Relaxed structures: Pm-3m TiRu(110) on Pmn21 Cu2MgSiSe4(010)

8 cells of TiRu(110) on 2 of Cu2MgSiSe4(010), with [1-1-1] along [101]; the film is strained by +0.9% and −4.0% in the plane and +2.0% along its normal. The learned potential PET-MAD placed the film on the substrate, for up to three pairs of terminations. DFT then relaxed up to 6 Å on each side of the interface, with the rest of the substrate held and the rest of the film rigid, and the same atoms of each slab alone.

The interface (32 Cu, 16 Mg, 48 Ru, 64 Se, 16 Si and 48 Ti atoms), relaxed in r2SCAN+rVV10:
224
Lattice="6.4949 7.916 0 -6.4949 7.916 0 0 0 51.2" pbc="T T F"
Se 0.754 1.826 6.63
Se 0.754 6.089 6.631
Se 0.754 9.742 6.63
Se 0.754 14.005 6.631
Cu -3.576 9.895 7.449
Cu 2.919 9.895 7.449
Cu -3.579 5.93 7.452
Cu 2.916 5.929 7.452
Se -2.291 7.913 7.598
Se 4.203 7.913 7.598
Si -6.469 7.916 7.79
Si 0.026 7.916 7.79
Mg 0.155 3.958 7.968
Mg 0.155 11.874 7.968
Se -2.479 3.956 8.074
Se -2.479 11.872 8.074
Se -5.782 7.918 9.998
Mg -3.192 7.915 10.023
Se 0.712 7.918 9.998
Mg 3.303 7.915 10.023
Si -3.2 3.958 10.247
Si -3.2 11.874 10.247
Se 1.009 3.958 10.38
Se 1.009 11.874 10.38
Cu -0.004 1.954 11.195
Cu -0.004 5.962 11.195
Cu -0.004 9.87 11.195
Cu -0.004 13.878 11.195
Se -2.39 5.796 11.332
Se 4.105 5.796 11.332
Se -2.39 10.036 11.332
Se 4.105 10.036 11.332
Se 0.858 1.838 13.466
Se 0.857 6.078 13.466
Se 0.858 9.754 13.466
Se 0.857 13.994 13.466
Cu -3.251 5.912 13.603
Cu 3.244 5.912 13.603
Cu -3.251 9.92 13.603
Cu 3.244 9.92 13.603
Se -2.237 7.916 14.454
Se 4.258 7.916 14.454
Si -6.438 7.916 14.584
Si 0.057 7.916 14.584
Mg 0.078 3.958 14.737
Mg 0.078 11.874 14.737
Se -2.503 3.958 14.792
Se -2.503 11.874 14.792
Se -5.75 7.916 16.769
Mg -3.17 7.916 16.824
Se 0.745 7.916 16.769
Mg 3.325 7.916 16.824
Si -3.191 3.958 16.977
Si -3.191 11.874 16.977
Se 1.01 3.958 17.107
Se 1.01 11.874 17.107
Cu -0.004 1.954 17.958
Cu -0.004 5.962 17.958
Cu -0.004 9.87 17.958
Cu -0.004 13.878 17.958
Se -2.39 5.796 18.095
Se 4.105 5.796 18.095
Se -2.39 10.036 18.095
Se 4.105 10.036 18.095
Se 0.858 1.838 20.229
Se 0.857 6.078 20.229
Se 0.858 9.754 20.229
Se 0.857 13.994 20.229
Cu -3.251 5.912 20.366
Cu 3.244 5.912 20.366
Cu -3.251 9.92 20.366
Cu 3.244 9.92 20.366
Se -2.237 7.916 21.217
Se 4.258 7.916 21.217
Si -6.438 7.916 21.347
Si 0.057 7.916 21.347
Mg 0.078 3.958 21.5
Mg 0.078 11.874 21.5
Se -2.503 3.958 21.555
Se -2.503 11.874 21.555
Se -5.75 7.916 23.532
Se 0.745 7.916 23.532
Mg -3.17 7.916 23.587
Mg 3.325 7.916 23.587
Si -3.191 3.958 23.739
Si -3.191 11.874 23.739
Se 1.01 3.958 23.87
Se 1.01 11.874 23.87
Cu -0.004 1.954 24.721
Cu -0.004 5.962 24.721
Cu -0.004 9.87 24.721
Cu -0.004 13.878 24.721
Se -2.39 5.796 24.858
Se 4.105 5.796 24.858
Se -2.39 10.036 24.858
Se 4.105 10.036 24.858
Se 0.991 9.884 26.831
Se 0.996 13.992 26.906
Se 0.855 1.922 26.973
Se 0.877 6.072 27.029
Cu 3.31 5.848 27.126
Cu -3.236 10.147 27.166
Cu -3.071 5.787 27.282
Cu 3.434 10.108 27.269
Mg -0.407 11.938 27.573
Se -2.151 8.01 27.788
Si -6.4 7.904 27.933
Si 0.125 8.066 27.903
Se 4.325 7.941 27.991
Mg -0.185 3.967 28.312
Se -2.64 11.962 28.62
Se -2.654 3.967 28.835
Mg 3.095 6.428 29.822
Se 1.248 8.495 29.821
Se -5.322 7.82 29.97
Mg -2.864 8.442 30.169
Se 0.658 3.363 30.721
Se 1.431 11.814 31.485
Si -2.628 3.683 31.551
Se -1.974 6.476 31.576
Cu 0.344 7.212 31.567
Se 4.072 9.059 31.606
Cu 0.131 1.173 31.667
Si 1.541 5.219 31.723
Se -1.587 13.695 31.735
Cu 0.808 14.299 31.735
Cu 0.33 9.639 31.756
Se -2.244 10.288 31.759
Ti 0.367 3.146 33.445
Ti 3.535 7.104 33.592
Ti -2.116 12.066 33.602
Ti -1.266 8.989 33.743
Ti 2.745 10.009 33.656
Ti 2.01 12.98 33.736
Ti -0.471 6.069 33.753
Ti -5.301 8.059 33.83
Ru -2.043 4.047 33.875
Ru -2.941 6.976 33.861
Ru 1.148 8.058 33.902
Ru 5.275 9.085 33.853
Ru -3.75 9.987 33.863
Ru 0.33 11.073 33.892
Ru -0.425 14.028 33.942
Ru 1.98 5.1 33.956
Ti -1.659 2.63 35.922
Ti 2.38 3.596 35.935
Ti 5.592 7.585 35.943
Ti 0.758 9.558 35.948
Ru 0.755 1.64 35.986
Ru -0.052 4.605 36.008
Ti -2.493 5.586 35.989
Ru 4.006 5.599 35.992
Ru -4.916 6.588 36.014
Ti 1.584 6.601 36.002
Ru -0.884 7.562 35.987
Ti -3.301 8.574 35.966
Ru 3.193 8.581 35.959
Ru -1.678 10.536 35.97
Ru 2.373 11.535 35.989
Ti -0.076 12.532 35.969
Ti 0.353 3.125 38.155
Ru -2.089 4.114 38.184
Ru 1.978 5.105 38.187
Ti -0.461 6.09 38.171
Ru -2.895 7.084 38.189
Ti 3.607 7.087 38.167
Ti -5.342 8.075 38.159
Ru 1.161 8.075 38.176
Ti -1.276 9.068 38.166
Ru 5.219 9.066 38.182
Ru -3.707 10.052 38.179
Ti 2.795 10.052 38.153
Ru 0.349 11.038 38.18
Ti -2.093 12.035 38.159
Ti 1.968 13.019 38.17
Ru -0.46 14.011 38.186
Ru 0.757 1.642 40.353
Ti -1.68 2.631 40.375
Ti 2.379 3.62 40.375
Ru -0.055 4.61 40.353
Ti -2.492 5.6 40.375
Ru 4.004 5.6 40.353
Ru -4.926 6.589 40.353
Ti 1.567 6.589 40.375
Ru -0.867 7.579 40.353
Ti 5.627 7.578 40.375
Ti -3.304 8.568 40.375
Ru 3.192 8.568 40.353
Ti 0.756 9.558 40.375
Ru -1.679 10.547 40.353
Ru 2.381 11.537 40.353
Ti -0.056 12.526 40.375
Ti 0.351 3.125 42.617
Ru -2.084 4.114 42.551
Ru 1.975 5.103 42.551
Ti -0.461 6.093 42.617
Ru -2.896 7.082 42.551
Ti 3.599 7.083 42.617
Ti -5.332 8.072 42.617
Ru 1.164 8.072 42.551
Ti -1.273 9.062 42.617
Ru 5.223 9.061 42.551
Ru -3.708 10.051 42.551
Ti 2.787 10.051 42.617
Ru 0.352 11.04 42.551
Ti -2.084 12.03 42.617
Ti 1.975 13.02 42.617
Ru -0.46 14.009 42.551
Ru 0.758 1.638 44.633
Ru -0.054 4.606 44.633
Ru 4.005 5.596 44.633
Ru -4.925 6.585 44.633
Ru -0.866 7.575 44.633
Ru 3.193 8.564 44.633
Ru -1.678 10.543 44.633
Ru 2.381 11.533 44.633
Ti -1.675 2.63 44.808
Ti 2.385 3.619 44.808
Ti -2.487 5.598 44.808
Ti 1.573 6.588 44.808
Ti 5.632 7.577 44.808
Ti -3.298 8.567 44.808
Ti 0.761 9.556 44.808
Ti -0.051 12.525 44.808

The strained slab of Pm-3m TiRu(110) alone (48 Ru and 48 Ti atoms), relaxed in r2SCAN+rVV10:
96
Lattice="6.4949 7.916 0 -6.4949 7.916 0 0 0 25.6" pbc="T T F"
Ti 0.356 3.25 7.251
Ti -0.456 6.218 7.251
Ti 3.604 7.208 7.251
Ti -5.327 8.197 7.251
Ti -1.268 9.187 7.251
Ti 2.792 10.176 7.251
Ti -2.079 12.155 7.251
Ti 1.98 13.145 7.251
Ru -2.08 4.239 7.454
Ru 1.979 5.229 7.454
Ru -2.892 7.208 7.454
Ru 1.167 8.197 7.454
Ru 5.227 9.187 7.454
Ru -3.704 10.176 7.454
Ru 0.355 11.166 7.454
Ru -0.456 14.134 7.454
Ru 0.761 1.766 9.527
Ti -1.674 2.755 9.472
Ti 2.385 3.745 9.472
Ru -0.05 4.734 9.527
Ti -2.486 5.724 9.472
Ru 4.009 5.724 9.527
Ru -4.921 6.713 9.527
Ti 1.573 6.713 9.472
Ru -0.862 7.703 9.527
Ti 5.633 7.703 9.472
Ti -3.298 8.692 9.472
Ru 3.197 8.692 9.527
Ti 0.761 9.682 9.472
Ru -1.674 10.671 9.527
Ru 2.385 11.661 9.527
Ti -0.05 12.65 9.472
Ti 0.355 3.251 11.695
Ru -2.08 4.24 11.709
Ru 1.979 5.23 11.709
Ti -0.457 6.219 11.695
Ru -2.892 7.209 11.709
Ti 3.603 7.208 11.695
Ti -5.328 8.198 11.695
Ru 1.167 8.198 11.709
Ti -1.269 9.188 11.695
Ru 5.226 9.188 11.709
Ru -3.704 10.177 11.709
Ti 2.791 10.177 11.695
Ru 0.355 11.167 11.709
Ti -2.08 12.156 11.695
Ti 1.979 13.146 11.695
Ru -0.457 14.135 11.709
Ru 0.761 1.767 13.88
Ti -1.675 2.756 13.901
Ti 2.384 3.746 13.901
Ru -0.051 4.736 13.88
Ti -2.487 5.725 13.901
Ru 4.009 5.725 13.88
Ru -4.922 6.715 13.88
Ti 1.572 6.714 13.901
Ru -0.862 7.704 13.88
Ti 5.631 7.704 13.901
Ti -3.299 8.693 13.901
Ru 3.197 8.694 13.88
Ti 0.76 9.683 13.901
Ru -1.674 10.673 13.88
Ru 2.385 11.662 13.88
Ti -0.052 12.651 13.901
Ti 0.356 3.25 16.143
Ru -2.079 4.239 16.078
Ru 1.98 5.229 16.078
Ti -0.456 6.218 16.143
Ru -2.891 7.208 16.078
Ti 3.603 7.208 16.143
Ti -5.327 8.197 16.143
Ru 1.168 8.197 16.078
Ti -1.268 9.187 16.143
Ru 5.227 9.187 16.078
Ru -3.703 10.176 16.078
Ti 2.791 10.176 16.143
Ru 0.356 11.166 16.078
Ti -2.08 12.155 16.143
Ti 1.979 13.145 16.143
Ru -0.456 14.134 16.078
Ru 0.762 1.763 18.159
Ru -0.05 4.732 18.159
Ru 4.01 5.721 18.159
Ru -4.921 6.711 18.159
Ru -0.861 7.7 18.159
Ru 3.198 8.69 18.159
Ru -1.673 10.669 18.159
Ru 2.386 11.658 18.159
Ti -1.67 2.755 18.334
Ti 2.389 3.744 18.334
Ti -2.482 5.723 18.334
Ti 1.577 6.713 18.334
Ti 5.636 7.702 18.334
Ti -3.294 8.692 18.334
Ti 0.765 9.681 18.334
Ti -0.047 12.65 18.334
